Relaxed structures from a DFT study of CH3C(O)CHC(C)O adsorbed on Si-terminated CoSi2(111)

They can include metastable forms and reference structures, such as a clean host or a free molecule. Learned potentials proposed many of the starting structures, and made any amorphous part.

A slab (C5Co36H4O2Si72), relaxed in rev-vdW-DF2 with the first 54 atoms held:
119
Lattice="11.3475 0 0 -5.6737 9.8272 0 0 0 30" pbc="T T F"
Si 0 2.184 6
Si 3.783 2.184 6
Si 7.565 2.184 6
Si -1.891 5.46 6
Si 1.891 5.46 6
Si 5.674 5.46 6
Si -3.782 8.735 6
Si 0 8.735 6
Si 3.783 8.735 6
Co 1.891 1.092 6.772
Co 5.674 1.092 6.772
Co 9.456 1.092 6.772
Co 0 4.368 6.772
Co 3.783 4.368 6.772
Co 7.565 4.368 6.772
Co -1.891 7.643 6.772
Co 1.891 7.643 6.772
Co 5.674 7.643 6.772
Si 0 0 7.544
Si 3.783 0 7.544
Si 7.565 0 7.544
Si -1.891 3.276 7.544
Si 1.891 3.276 7.544
Si 5.674 3.276 7.544
Si -3.783 6.552 7.544
Si 0 6.552 7.544
Si 3.783 6.552 7.544
Si 1.891 1.092 9.088
Si 5.674 1.092 9.088
Si 9.456 1.092 9.088
Si 0 4.368 9.088
Si 3.783 4.368 9.088
Si 7.565 4.368 9.088
Si -1.891 7.643 9.088
Si 1.891 7.643 9.088
Si 5.674 7.643 9.088
Co 0 0 9.861
Co 3.783 0 9.861
Co 7.565 0 9.861
Co -1.891 3.276 9.861
Co 1.891 3.276 9.861
Co 5.674 3.276 9.861
Co -3.783 6.552 9.861
Co 0 6.552 9.861
Co 3.783 6.552 9.861
Si 0 2.184 10.633
Si 3.783 2.184 10.633
Si 7.565 2.184 10.633
Si -1.891 5.46 10.633
Si 1.891 5.46 10.633
Si 5.674 5.46 10.633
Si -3.782 8.735 10.633
Si 0 8.735 10.633
Si 3.783 8.735 10.633
Si 5.693 3.25 12.192
Si -1.855 3.278 12.185
Si 1.925 3.266 12.178
Si 0.034 6.525 12.192
Si 3.808 6.534 12.194
Si 7.56 6.524 12.194
Si -5.641 9.82 12.193
Si -1.871 9.81 12.185
Si 1.926 9.812 12.184
Co 0.029 2.189 12.928
Co 7.612 2.177 12.922
Co -1.88 5.464 12.921
Co -3.762 8.71 12.941
Co 0.026 8.712 12.929
Co 3.813 8.727 12.94
Co 3.794 2.17 12.976
Co 1.929 5.438 12.955
Co 5.663 5.418 12.973
Si 5.716 1.073 13.64
Si 1.899 1.079 13.693
Si 9.502 1.091 13.709
Si 0.01 4.372 13.705
Si 7.584 4.36 13.705
Si -1.871 7.643 13.718
Si 1.92 7.633 13.696
Si 5.687 7.619 13.711
Si 3.778 4.329 13.791
Si 7.635 2.185 15.224
Si 1.915 5.446 15.249
Si -1.889 5.486 15.23
Si 0.055 8.712 15.242
Si 3.842 2.115 15.291
Si 0.035 2.235 15.252
Si 5.622 5.388 15.3
Si -3.777 8.726 15.262
Si 3.815 8.723 15.257
Co 5.756 1.065 15.903
Co 1.905 1.077 15.962
Co 9.512 1.102 16.011
Co -0.026 4.415 16.016
Co 7.587 4.385 16.006
Co 1.932 7.621 16
Co 5.685 7.582 16.01
Co -1.877 7.663 16.034
Co 3.743 4.243 16.168
Si -5.648 9.784 16.621
Si 5.78 3.224 16.659
Si -1.892 3.291 16.664
Si 3.792 6.508 16.7
Si -3.755 6.556 16.698
Si 0.001 6.597 16.671
Si -1.804 9.797 16.705
Si 1.941 9.822 16.666
C 2.781 2.495 17.091
Si 1.634 3.907 17.289
O 3.821 0.713 18.317
C 3.334 1.95 18.308
O 1.82 4.367 18.935
C 3.356 2.64 19.549
C 2.644 3.787 19.813
H 3.919 2.182 20.362
H 3.117 5.512 20.956
C 2.705 4.502 21.118
H 1.692 4.633 21.526
H 3.331 3.97 21.843

A slab (C5Co36H4O2Si72), relaxed in rev-vdW-DF2 with the first 54 atoms held:
119
Lattice="11.3475 0 0 -5.6737 9.8272 0 0 0 30" pbc="T T F"
Si 0 2.184 6
Si 3.783 2.184 6
Si 7.565 2.184 6
Si -1.891 5.46 6
Si 1.891 5.46 6
Si 5.674 5.46 6
Si -3.782 8.735 6
Si 0 8.735 6
Si 3.783 8.735 6
Co 1.891 1.092 6.772
Co 5.674 1.092 6.772
Co 9.456 1.092 6.772
Co 0 4.368 6.772
Co 3.783 4.368 6.772
Co 7.565 4.368 6.772
Co -1.891 7.643 6.772
Co 1.891 7.643 6.772
Co 5.674 7.643 6.772
Si 0 0 7.544
Si 3.783 0 7.544
Si 7.565 0 7.544
Si -1.891 3.276 7.544
Si 1.891 3.276 7.544
Si 5.674 3.276 7.544
Si -3.783 6.552 7.544
Si 0 6.552 7.544
Si 3.783 6.552 7.544
Si 1.891 1.092 9.088
Si 5.674 1.092 9.088
Si 9.456 1.092 9.088
Si 0 4.368 9.088
Si 3.783 4.368 9.088
Si 7.565 4.368 9.088
Si -1.891 7.643 9.088
Si 1.891 7.643 9.088
Si 5.674 7.643 9.088
Co 0 0 9.861
Co 3.783 0 9.861
Co 7.565 0 9.861
Co -1.891 3.276 9.861
Co 1.891 3.276 9.861
Co 5.674 3.276 9.861
Co -3.783 6.552 9.861
Co 0 6.552 9.861
Co 3.783 6.552 9.861
Si 0 2.184 10.633
Si 3.783 2.184 10.633
Si 7.565 2.184 10.633
Si -1.891 5.46 10.633
Si 1.891 5.46 10.633
Si 5.674 5.46 10.633
Si -3.782 8.735 10.633
Si 0 8.735 10.633
Si 3.783 8.735 10.633
Si 1.91 3.25 12.192
Si -1.858 3.266 12.178
Si 5.71 3.278 12.185
Si -3.749 6.525 12.192
Si 0.025 6.534 12.194
Si 3.777 6.524 12.194
Si -5.653 9.811 12.185
Si -1.857 9.812 12.184
Si 1.924 9.82 12.193
Co 3.829 2.177 12.922
Co 7.594 2.189 12.928
Co 5.684 5.465 12.921
Co -3.756 8.712 12.929
Co 0.03 8.727 12.94
Co 3.803 8.71 12.941
Co 0.011 2.171 12.976
Co -1.854 5.438 12.955
Co 1.88 5.418 12.973
Si 1.933 1.073 13.64
Si 5.719 1.091 13.708
Si 9.463 1.079 13.693
Si 3.801 4.361 13.705
Si 7.575 4.372 13.704
Si -1.862 7.633 13.695
Si 1.905 7.619 13.711
Si 5.694 7.643 13.717
Si -0.005 4.33 13.791
Si 3.852 2.186 15.223
Si -1.868 5.447 15.249
Si 5.676 5.487 15.229
Si -3.728 8.712 15.242
Si 0.059 2.115 15.292
Si 7.6 2.235 15.252
Si 1.84 5.388 15.3
Si 0.033 8.724 15.257
Si 3.787 8.726 15.262
Co 1.973 1.066 15.903
Co 5.729 1.102 16.011
Co 9.469 1.077 15.961
Co 3.804 4.386 16.006
Co 7.538 4.415 16.014
Co -1.85 7.621 15.999
Co 1.902 7.583 16.01
Co 5.687 7.663 16.033
Co -0.039 4.244 16.169
Si 1.916 9.785 16.621
Si 1.998 3.224 16.659
Si 5.673 3.291 16.664
Si 0.009 6.508 16.7
Si -3.782 6.597 16.67
Si 3.81 6.556 16.698
Si -5.586 9.797 16.704
Si -1.842 9.822 16.666
C -1.002 2.496 17.09
Si -2.148 3.908 17.287
O 0.036 0.712 18.317
C -0.451 1.949 18.307
O -1.964 4.368 18.933
C -0.435 2.636 19.55
C -1.146 3.784 19.813
H 0.123 2.175 20.365
H -0.678 5.504 20.966
C -1.091 4.494 21.122
H -2.107 4.623 21.526
H -0.469 3.96 21.847

A slab (C5Co36H4O2Si72), relaxed in rev-vdW-DF2 with the first 54 atoms held:
119
Lattice="11.3475 0 0 -5.6737 9.8272 0 0 0 30" pbc="T T F"
Si 0 2.184 6
Si 3.783 2.184 6
Si 7.565 2.184 6
Si -1.891 5.46 6
Si 1.891 5.46 6
Si 5.674 5.46 6
Si -3.782 8.735 6
Si 0 8.735 6
Si 3.783 8.735 6
Co 1.891 1.092 6.772
Co 5.674 1.092 6.772
Co 9.456 1.092 6.772
Co 0 4.368 6.772
Co 3.783 4.368 6.772
Co 7.565 4.368 6.772
Co -1.891 7.643 6.772
Co 1.891 7.643 6.772
Co 5.674 7.643 6.772
Si 0 0 7.544
Si 3.783 0 7.544
Si 7.565 0 7.544
Si -1.891 3.276 7.544
Si 1.891 3.276 7.544
Si 5.674 3.276 7.544
Si -3.783 6.552 7.544
Si 0 6.552 7.544
Si 3.783 6.552 7.544
Si 1.891 1.092 9.088
Si 5.674 1.092 9.088
Si 9.456 1.092 9.088
Si 0 4.368 9.088
Si 3.783 4.368 9.088
Si 7.565 4.368 9.088
Si -1.891 7.643 9.088
Si 1.891 7.643 9.088
Si 5.674 7.643 9.088
Co 0 0 9.861
Co 3.783 0 9.861
Co 7.565 0 9.861
Co -1.891 3.276 9.861
Co 1.891 3.276 9.861
Co 5.674 3.276 9.861
Co -3.783 6.552 9.861
Co 0 6.552 9.861
Co 3.783 6.552 9.861
Si 0 2.184 10.633
Si 3.783 2.184 10.633
Si 7.565 2.184 10.633
Si -1.891 5.46 10.633
Si 1.891 5.46 10.633
Si 5.674 5.46 10.633
Si -3.782 8.735 10.633
Si 0 8.735 10.633
Si 3.783 8.735 10.633
Si -1.868 3.259 12.184
Si 1.908 3.268 12.178
Si 5.694 3.267 12.194
Si -3.746 6.534 12.201
Si 0.016 6.546 12.185
Si 3.811 6.557 12.186
Si -5.637 9.791 12.194
Si -1.872 9.818 12.201
Si 1.912 9.811 12.187
Co 0.021 2.149 12.908
Co 3.789 2.187 12.948
Co 7.581 2.17 12.936
Co 1.916 5.473 12.911
Co 5.688 5.458 12.938
Co 0.008 8.727 12.945
Co 3.808 8.736 12.947
Co -1.855 5.44 12.973
Co -3.746 8.715 12.978
Si 1.908 1.081 13.711
Si 5.676 1.093 13.709
Si 9.47 1.096 13.721
Si 0.038 4.332 13.677
Si 3.791 4.369 13.707
Si 7.581 4.367 13.677
Si 5.691 7.64 13.728
Si 1.905 7.656 13.707
Si -1.865 7.617 13.752
Si 0.001 2.084 15.208
Si 1.9 5.53 15.169
Si 3.787 2.184 15.277
Si 7.562 2.172 15.256
Si -1.753 5.375 15.3
Si 5.634 5.447 15.256
Si -3.727 8.72 15.306
Si 3.782 8.749 15.265
Si 0.014 8.76 15.255
Co 0.205 4.162 15.949
Co 7.561 4.383 15.946
Co 1.905 1.084 16.005
Co 5.682 1.098 16.01
Co 9.456 1.121 16.043
Co 3.696 4.372 16.044
Co 5.691 7.63 16.038
Co 1.871 7.652 16.027
Co -1.799 7.554 16.078
Si 5.676 3.304 16.645
Si 7.586 0.009 16.716
Si 9.408 3.329 16.748
Si -3.765 6.534 16.66
Si 3.776 6.592 16.686
Si -1.871 9.781 16.695
Si 5.659 9.801 16.694
Si 0.088 6.409 16.87
Si 2.221 4.109 17.616
C 0.521 4.806 17.88
O -1.645 3.844 18.393
C -0.31 3.925 18.631
O 2.401 2.95 18.854
C 0.153 3.001 19.614
C 1.444 2.555 19.707
H 2.252 0.63 20.109
H -0.608 2.526 20.234
C 1.907 1.516 20.667
H 2.769 1.89 21.239
H 1.108 1.222 21.357
